Relaxed structures: I41/a NbO2(101) on I222 Ag2BaSnS4(001)

1 cell of NbO2(101) on 2 of Ag2BaSnS4(001), with [1-1-1] along [110]; the film is strained by +0.0% and −4.3% in the plane and +2.3% along its normal. The learned potential PET-MAD placed the film on the substrate, for up to three pairs of terminations. DFT then relaxed up to 6 Å on each side of the interface, with the rest of the substrate held and the rest of the film rigid, and the same atoms of each slab alone.

The interface (24 Ag, 12 Ba, 80 Nb, 160 O, 48 S and 12 Sn atoms), relaxed in r2SCAN+rVV10:
336
Lattice="6.8451 7.1502 0 -6.8451 7.1502 0 0 0 67.2" pbc="T T F"
S -4.937 5.763 7.439
S 1.908 5.763 7.439
S -1.927 8.564 7.44
S 4.918 8.564 7.44
Ag -0.009 0.015 7.509
Ag -0.009 7.165 7.509
Sn -3.429 7.159 8.686
Sn 3.416 7.159 8.686
Ba 0.001 3.582 8.949
Ba 0.001 10.732 8.949
S -2.082 5.752 10.143
S 4.763 5.752 10.143
S -4.769 8.562 10.155
S 2.076 8.562 10.155
Ag -0.001 0.006 10.465
Ag -0.001 7.156 10.465
Ag -3.425 3.58 11.275
Ag 3.42 3.58 11.275
S -1.383 2.164 11.501
S 1.377 4.994 11.504
S -1.383 9.314 11.501
S 1.376 12.144 11.504
Sn 0 3.575 12.86
Ba -3.423 7.15 12.86
Ba 3.423 7.15 12.86
Sn 0 10.725 12.86
S 1.39 2.184 14.238
S -1.39 4.966 14.238
S 1.39 9.334 14.238
S -1.39 12.116 14.238
Ag -3.423 3.575 14.383
Ag 3.423 3.575 14.383
Ag 0 0 15.381
Ag 0 7.15 15.381
S -4.813 5.759 15.525
S 2.032 5.759 15.525
S -2.032 8.541 15.525
S 4.813 8.541 15.525
Ba 0 3.575 16.904
Sn -3.423 7.15 16.904
Sn 3.423 7.15 16.904
Ba 0 10.725 16.904
S -2.032 5.759 18.283
S 4.813 5.759 18.283
S -4.813 8.541 18.283
S 2.032 8.541 18.283
Ag 0 0 18.428
Ag 0 7.15 18.428
Ag -3.423 3.575 19.425
Ag 3.423 3.575 19.425
S -1.39 2.184 19.57
S 1.39 4.966 19.57
S -1.39 9.334 19.57
S 1.39 12.116 19.57
Sn 0 3.575 20.949
Ba -3.423 7.15 20.949
Ba 3.423 7.15 20.949
Sn 0 10.725 20.949
S 1.39 2.184 22.328
S -1.39 4.966 22.328
S 1.39 9.334 22.328
S -1.39 12.116 22.328
Ag -3.423 3.575 22.472
Ag 3.423 3.575 22.472
Ag 0 0 23.47
Ag 0 7.15 23.47
S -4.813 5.759 23.615
S 2.032 5.759 23.615
S -2.032 8.541 23.615
S 4.813 8.541 23.615
Ba 0 3.575 24.994
Sn -3.423 7.15 24.994
Sn 3.423 7.15 24.994
Ba 0 10.725 24.994
S -2.071 5.615 26.271
S -4.854 8.542 26.328
S 2.102 8.618 26.34
S 4.827 5.782 26.39
Ag 0.061 14.208 26.611
Ag 0.097 6.98 26.677
Ag 3.421 10.707 26.999
Ag -3.314 10.613 27.347
S -1.331 9.052 27.479
S 1.487 4.956 27.627
S 1.218 11.977 27.715
S -1.201 2.348 28.162
Ba -3.537 6.897 28.773
Ba 3.361 7.155 28.952
Sn -0.331 10.633 29.153
Sn 0.318 3.893 29.577
Ag -2.749 3.369 29.762
S -4.657 9.347 30.032
S 1.831 9.681 30.377
Ag -2.929 10.975 30.441
S -2.17 5.452 31.06
S 5.284 5.777 31.082
O 1.8 6.432 31.074
O -5.096 6.197 31.517
Nb -4.338 4.618 32.011
O -0.283 1.137 32.192
Nb 1.668 7.962 32.298
Nb -5.194 8.222 32.272
Nb 1.68 4.936 32.364
O -3.235 8.091 32.373
O -0.268 8.067 32.376
O 3.608 8.055 32.405
O -1.739 10.388 32.854
O 1.675 2.991 33.007
O -1.92 3.244 32.974
O 1.77 10.025 33.152
Nb 5.122 8.584 33.347
Nb -1.578 12.207 33.295
Nb -1.94 5.089 33.441
Nb -1.766 8.567 33.387
O 0.072 5.223 33.528
O 3.255 5.2 33.617
O 0.178 12.236 33.849
O -3.855 5.111 33.885
O -5.292 7.35 34.078
O 1.663 7.604 34.373
O 5.115 6.892 34.471
O -1.812 6.95 34.538
Nb 1.664 5.679 34.802
Nb 1.748 2.133 34.863
Nb 1.418 9.457 34.919
O -0.464 2.06 35.027
O -3.216 9.242 34.99
O -0.467 9.295 35.011
O 3.683 9.235 35.084
Nb -5.263 5.807 35.228
O -1.752 4.455 35.608
O -1.84 11.609 35.579
O 1.529 3.938 35.805
O 1.665 11.082 35.961
Nb -1.844 2.573 36.291
Nb -1.576 6.24 36.325
Nb 4.933 6.246 36.276
O -3.663 6.281 36.446
O 0.306 6.347 36.425
O 3.036 6.314 36.436
Nb -1.86 9.876 36.592
O 0.098 13.454 36.556
O -5.257 8.739 36.916
O 1.66 8.713 36.863
O -1.804 8.048 37.252
O 5.076 8.048 37.311
Nb -5.145 6.932 37.596
O -0.302 10.422 37.747
O -0.51 3.298 37.782
O -3.382 10.414 37.797
O 3.619 10.423 37.828
Nb 1.373 3.342 37.945
Nb 1.706 7.093 37.92
Nb 1.713 10.473 37.984
O -1.752 5.669 38.296
O 5.066 5.682 38.323
O 1.632 5.199 38.506
O 1.62 12.402 38.668
Nb -1.859 11.044 38.977
O -6.511 7.415 39.224
O 0.14 7.424 39.167
O 3.216 7.445 39.185
O -3.781 7.461 39.212
Nb -1.842 4.068 39.342
Nb -1.873 7.481 39.382
Nb 5.294 7.465 39.364
O 1.563 2.488 39.739
O -1.726 2.187 39.896
O 1.569 9.712 39.93
O -1.733 9.415 40.094
Nb 1.699 4.426 40.436
Nb 1.688 7.834 40.49
Nb 1.383 11.584 40.472
O -3.378 4.447 40.625
O 3.608 4.438 40.611
O -0.505 11.634 40.616
O -0.305 4.479 40.69
Nb -5.147 8.011 40.855
O 5.049 6.656 41.175
O -1.811 6.699 41.311
O -5.213 6.216 41.496
O 1.602 6.237 41.538
Nb 4.961 8.588 41.847
Nb -1.881 4.81 41.912
Nb -1.542 8.555 41.882
O -3.63 8.632 42.05
O 0.34 8.596 42.038
O 3.056 8.629 42.009
O 0.139 1.472 42.066
Nb -1.872 12.121 42.235
O 1.608 3.859 42.542
O 1.584 10.978 42.476
O -1.763 10.337 42.895
O -1.742 3.222 42.967
Nb 1.7 2.079 43.208
O -3.226 5.57 43.44
O -0.51 5.594 43.394
O 3.463 5.561 43.409
O -0.302 12.719 43.359
Nb 1.706 9.389 43.532
Nb -5.132 5.619 43.596
Nb 1.373 5.638 43.557
O -1.752 7.965 43.908
O 5.066 7.979 43.934
O 1.632 7.495 44.118
O -5.225 7.548 44.28
Nb 4.986 6.19 44.589
O 0.334 2.561 44.836
O 0.14 9.72 44.779
O 3.216 9.742 44.797
O -3.781 9.758 44.824
Nb -1.551 2.611 44.976
Nb -1.842 6.365 44.954
Nb -1.873 9.777 44.994
O 1.563 4.784 45.351
O -1.726 4.483 45.508
O 1.569 12.009 45.542
O -1.733 11.711 45.706
Nb 1.699 6.722 46.048
Nb -5.462 6.731 46.084
Nb 1.688 10.13 46.102
O -3.378 6.743 46.237
O 3.608 6.734 46.222
O 6.34 6.781 46.227
O -0.305 6.775 46.302
Nb 1.698 3.157 46.467
O 5.049 8.952 46.786
O -1.811 8.995 46.922
O -5.213 8.512 47.108
O 1.602 8.534 47.15
Nb -1.884 3.734 47.459
Nb -1.881 7.107 47.524
Nb -1.542 10.851 47.493
O 0.34 10.892 47.649
O 3.056 10.926 47.621
O 0.139 3.768 47.678
O 3.215 3.778 47.662
Nb 4.973 7.268 47.847
O -5.261 6.124 48.087
O 1.608 6.155 48.154
O 5.082 5.483 48.507
O -1.742 5.518 48.579
Nb 1.7 4.375 48.82
O -0.302 0.715 48.971
O -0.51 7.891 49.006
O 3.463 7.857 49.021
O -3.226 7.866 49.052
Nb 1.706 11.685 49.144
Nb -5.132 7.916 49.208
Nb 1.373 7.935 49.169
O -1.779 3.125 49.546
O -1.752 10.262 49.52
O 1.632 9.792 49.73
O 1.62 2.695 49.892
Nb 4.986 8.487 50.201
O -3.629 4.888 50.408
O 0.334 4.858 50.448
O 3.064 4.904 50.436
O 0.14 12.017 50.391
Nb -1.551 4.908 50.587
Nb -1.842 8.661 50.566
Nb -1.873 12.074 50.606
O 1.563 7.081 50.962
O -1.726 6.78 51.12
O -5.276 7.155 51.154
O 5.112 6.858 51.318
Nb 1.383 1.877 51.696
Nb 1.699 9.018 51.66
Nb 1.688 12.427 51.714
O -0.505 1.927 51.839
O -3.378 9.04 51.849
O 3.608 9.031 51.834
O -0.306 9.072 51.914
Nb 1.698 5.453 52.078
O -1.796 4.099 52.398
O -1.811 11.292 52.534
O 1.632 3.659 52.72
O 1.602 10.83 52.762
Nb -1.884 6.03 53.07
Nb 5.303 5.997 53.105
Nb -1.881 9.403 53.135
O -3.789 6.072 53.233
O 0.139 6.065 53.29
O 3.215 6.074 53.274
O 0.34 13.189 53.261
Nb -1.872 2.414 53.459
O -5.261 8.421 53.699
O 1.608 8.452 53.766
O -1.786 7.796 54.239
O 5.093 7.753 54.186
Nb 1.694 6.678 54.419
O -0.426 3.022 54.612
O -3.233 10.197 54.703
O -0.51 10.166 54.678
Nb 1.365 10.204 54.739
O 3.693 10.166 54.701
Nb 1.684 3.066 54.793
Nb -5.156 6.853 54.79
O -1.786 5.325 55.044
O -1.721 12.479 55.06
O 1.696 12.084 55.224
O 1.569 4.999 55.45
O -6.551 7.082 56.083
O -3.809 7.133 56.077
O 0.256 7.127 56.122
O 3.073 7.105 56.085
Nb -1.744 3.692 56.212
Nb -1.63 6.926 56.184
Nb 4.961 6.91 56.212
Nb -1.843 10.834 56.201
O 1.577 2.205 56.629
O 1.634 9.396 56.551
O -1.829 8.888 56.742
O 5.163 8.889 56.749
Nb 1.593 11.384 57.07
Nb 1.586 4.183 57.193
O -3.39 4.153 57.493
O 3.428 4.076 57.645
O -0.225 11.367 57.598
O -0.22 4.173 57.744
Nb 1.635 7.783 57.79
Nb -5.223 7.795 57.901
O -5.175 5.979 58.226
O 1.676 5.994 58.219
O -1.783 6.722 58.208
O 5.047 6.718 58.226
Nb -1.877 4.78 58.545
Nb -1.83 11.918 58.54
Nb -1.777 8.876 58.698
Nb 5.043 8.886 58.708
O -3.714 8.454 58.844
O 0.144 8.476 58.772
O 3.134 8.483 58.753
O 0.136 1.294 58.884
O -1.881 3.279 59.82
O -1.776 10.415 59.812

The strained slab of I41/a NbO2(101) alone (80 Nb and 160 O atoms), relaxed in r2SCAN+rVV10:
240
Lattice="6.8451 7.1502 0 -6.8451 7.1502 0 0 0 43.2" pbc="T T F"
O -5.131 5.793 7.327
O 1.946 5.803 7.352
O -0.157 7.753 8.242
O -3.127 7.735 8.277
Nb -5.164 7.383 8.462
Nb 1.883 7.39 8.48
O -0.086 0.591 8.58
Nb 1.935 4.34 8.605
O 3.662 7.714 8.634
O -1.717 10.19 8.58
Nb 1.835 11.477 8.569
O 1.839 2.396 8.837
O 1.758 9.543 8.831
O -1.624 3.009 9.128
Nb -1.635 8.313 9.19
O 0.269 4.935 9.464
O -3.435 5.006 9.503
O 0.221 11.908 9.583
O 3.472 4.802 9.726
Nb -1.57 4.857 9.929
Nb 5.208 8.406 9.867
Nb -1.545 11.369 10.044
O 5.303 6.323 10.389
O -4.887 7.339 10.431
O 1.538 7.346 10.429
O -1.618 6.914 10.568
O -0.433 9.475 10.806
Nb 1.882 2.155 10.877
Nb -5.03 5.411 10.905
Nb 1.836 5.432 10.936
Nb 1.665 9.312 10.911
O -2.957 9.377 10.921
O 3.565 9.101 11.067
O -0.046 1.953 11.157
O -1.696 4.155 11.742
O 1.788 3.783 12.029
O 1.731 10.938 12.047
O -1.624 11.48 11.958
Nb -1.68 2.24 12.334
Nb 5.136 6.317 12.333
Nb -1.427 6.041 12.368
O 3.223 6.171 12.372
O -3.635 6.042 12.478
O 0.439 6.048 12.472
O 0.442 13.306 12.452
Nb -1.699 9.573 12.655
O 1.7 8.482 12.899
O -4.98 8.497 12.97
O -1.671 7.819 13.374
O 5.298 7.851 13.512
Nb -4.978 6.697 13.662
O -0.344 3.063 13.848
O -0.135 10.187 13.813
O -3.215 10.179 13.863
O 3.786 10.188 13.894
Nb 1.54 3.107 14.011
Nb 1.873 6.857 13.986
Nb 1.88 10.238 14.05
O -1.585 5.434 14.362
O -1.612 12.598 14.388
O 1.799 4.964 14.572
O 1.787 12.167 14.734
Nb -1.692 10.809 15.043
O 0.307 7.189 15.233
O -6.344 7.18 15.29
O -3.614 7.226 15.278
O 3.382 7.21 15.251
Nb -1.675 3.833 15.408
Nb -1.706 7.246 15.448
Nb 5.461 7.23 15.43
O 1.73 2.253 15.805
O -1.56 1.952 15.962
O 1.736 9.477 15.996
O -1.566 9.18 16.16
Nb 1.865 4.191 16.502
Nb 1.55 11.349 16.538
Nb 1.855 7.598 16.556
O -3.211 4.212 16.691
O 3.775 4.203 16.676
O -0.338 11.399 16.681
O -0.139 4.244 16.756
Nb -4.98 7.776 16.921
O 5.216 6.421 17.24
O -1.644 6.463 17.376
O -5.046 5.981 17.562
O 1.769 6.002 17.604
Nb -1.376 8.319 17.947
Nb 5.128 8.352 17.912
Nb -1.714 4.575 17.977
O 0.306 1.237 18.132
O -3.463 8.396 18.116
O 0.506 8.361 18.103
O 3.223 8.394 18.075
Nb -1.706 11.886 18.301
O 1.751 10.743 18.541
O 1.774 3.624 18.608
O -1.575 2.987 19.033
O -1.596 10.102 18.961
Nb -4.978 8.994 19.274
O -0.135 12.484 19.425
O -3.059 5.335 19.506
O 3.63 5.325 19.475
O -0.344 5.359 19.46
Nb 1.54 5.403 19.623
Nb 1.873 9.154 19.598
Nb -4.965 5.384 19.662
O -1.585 7.73 19.974
O 5.233 7.744 20
O 1.798 7.26 20.183
O -5.058 7.313 20.346
Nb 5.153 5.955 20.655
O 0.307 9.485 20.845
O 0.501 2.326 20.902
O -3.614 9.522 20.89
O 3.383 9.507 20.863
Nb -1.385 2.376 21.041
Nb -1.675 6.13 21.02
Nb -1.706 9.542 21.06
O 1.73 4.549 21.416
O -1.56 4.248 21.574
O 1.736 11.774 21.608
O -1.566 11.476 21.771
Nb 1.865 6.487 22.114
Nb -5.295 6.496 22.15
Nb 1.855 9.895 22.168
O -3.211 6.508 22.303
O 3.775 6.499 22.288
O -0.338 13.696 22.293
O -0.139 6.54 22.367
Nb 1.865 2.922 22.532
O 5.216 8.717 22.852
O -1.644 8.76 22.988
O -5.046 8.277 23.174
O 1.768 8.299 23.216
Nb -1.717 3.499 23.524
Nb -1.714 6.872 23.589
Nb -1.376 10.616 23.559
O 0.306 3.533 23.744
O 3.382 3.543 23.728
O 0.506 10.657 23.715
O 3.223 10.691 23.686
Nb 5.14 7.033 23.913
O -5.094 5.889 24.153
O 1.774 5.92 24.22
O -1.575 5.283 24.645
O -1.596 12.398 24.573
Nb 1.867 4.14 24.886
O -0.135 0.48 25.037
O -3.059 7.631 25.117
O 3.63 7.622 25.087
O -0.344 7.656 25.072
Nb 1.54 7.7 25.235
Nb 1.873 11.45 25.209
Nb -4.965 7.681 25.273
O -1.612 2.89 25.612
O -1.585 10.027 25.586
O 1.798 9.557 25.795
O 1.787 2.459 25.957
Nb 5.153 8.252 26.267
O 0.501 4.623 26.514
O -3.463 4.653 26.474
O 3.231 4.669 26.502
O 0.307 11.782 26.456
Nb -1.675 8.426 26.631
Nb -1.385 4.673 26.653
Nb -1.706 11.839 26.672
O 1.729 6.846 27.028
O -1.56 6.545 27.185
O -5.109 6.92 27.219
O 5.279 6.623 27.383
Nb 1.865 8.783 27.726
Nb 1.55 1.642 27.762
Nb 1.855 12.191 27.78
O -0.338 1.692 27.905
O -3.211 8.805 27.915
O 3.775 8.796 27.9
O -0.139 8.837 27.979
Nb 1.865 5.218 28.144
O -1.629 3.864 28.464
O -1.644 11.056 28.6
O 1.799 3.423 28.786
O 1.768 10.595 28.828
Nb -1.717 5.795 29.136
Nb 5.47 5.762 29.171
Nb -1.714 9.168 29.201
O -3.623 5.837 29.298
O 3.382 5.839 29.339
O 0.506 12.954 29.327
O 0.306 5.83 29.355
Nb -1.706 2.179 29.525
O -5.094 8.186 29.765
O 1.774 8.217 29.831
O 5.26 7.518 30.252
O -1.619 7.561 30.304
Nb 1.861 6.443 30.485
O -0.259 2.787 30.677
O -0.343 9.931 30.744
O 3.86 9.931 30.767
O -3.066 9.962 30.768
Nb 1.531 9.968 30.805
Nb 1.851 2.831 30.859
Nb -4.989 6.618 30.856
O -1.619 5.09 31.11
O -1.554 12.244 31.126
O 1.863 11.849 31.29
O 1.736 4.763 31.516
O -6.384 6.847 32.149
O -3.642 6.898 32.143
O 0.423 6.892 32.188
O 3.239 6.87 32.151
Nb -1.577 3.457 32.278
Nb -1.464 6.691 32.25
Nb 5.128 6.675 32.278
Nb -1.676 10.599 32.267
O 1.801 9.161 32.617
O 1.744 1.97 32.695
O -1.663 8.653 32.808
O 5.33 8.654 32.815
Nb 1.76 11.149 33.136
Nb 1.753 3.947 33.259
O -3.223 3.918 33.558
O 3.595 3.84 33.711
O -0.058 11.132 33.664
O -0.053 3.938 33.81
Nb 1.802 7.548 33.855
Nb -5.056 7.56 33.967
O -5.008 5.744 34.291
O 1.842 5.759 34.284
O -1.617 6.487 34.274
O 5.214 6.483 34.291
Nb -1.71 4.545 34.611
Nb -1.663 11.683 34.606
O 0.311 8.241 34.838
O 3.301 8.248 34.819
Nb -1.61 8.641 34.764
Nb 5.21 8.651 34.774
O 0.302 1.059 34.949
O -3.547 8.219 34.909
O -1.714 3.044 35.886
O -1.609 10.179 35.878
